Relaxed crystal structures

CsAlTiO4 (I-4), relaxed in r2SCAN+rVV10:
{"group": "I-4", "cell": {"a": 5.787, "c": 8.185}, "sites": [["Cs", "2a", 0, 0, 0], ["Al", "2c", 0, 0.5, 0.25], ["Ti", "2b", 0, 0, 0.5], ["O", "8g", 0.0113, 0.2542, 0.3728]]}

CsCa(N3)Cl2 (P2/m), relaxed in r2SCAN+rVV10:
{"group": "P2/m", "cell": {"a": 5.435, "b": 5.387, "c": 6.416, "beta": 107.02}, "sites": [["Cs", "1h", 0.5, 0.5, 0.5], ["Ca", "1a", 0, 0, 0], ["Cl", "1d", 0.5, 0, 0], ["Cl", "1b", 0, 0.5, 0], ["N", "1c", 0, 0, 0.5], ["N", "2m", 0.1389, 0, 0.3907]]}

CsSr(N3)Cl2 (Pm), relaxed in r2SCAN+rVV10:
{"group": "Pm", "cell": {"a": 5.642, "b": 5.659, "c": 6.769, "beta": 112.8}, "sites": [["Cs", "1b", 0.616, 0.5, 0.397], ["Sr", "1a", -0.0003, 0, -0.0019], ["Cl", "1a", 0.5278, 0, 0.058], ["Cl", "1b", 0.9672, 0.5, 0.0088], ["N", "1a", 0.0752, 0, 0.513], ["N", "1a", 0.2083, 0, 0.4163], ["N", "1a", 0.9392, 0, 0.6074]]}

CsBeNbO4 (F-43m), relaxed in r2SCAN+rVV10:
{"group": "F-43m", "cell": {"a": 7.998}, "sites": [["Cs", "4b", 0.5, 0.5, 0.5], ["Be", "4c", 0.25, 0.25, 0.25], ["Nb", "4a", 0, 0, 0], ["O", "16e", 0.1328, 0.1328, 0.1328]]}

CsMgVO4 (R3), relaxed in r2SCAN+rVV10:
{"group": "R3", "cell": {"a": 5.723, "c": 14.523}, "sites": [["Cs", "3a", 0, 0, 0.5], ["Mg", "3a", 0, 0, 0.26], ["V", "3a", 0, 0, 0.0103], ["O", "3a", 0, 0, 0.128], ["O", "9b", 0.232, 0.3128, 0.9716]]}
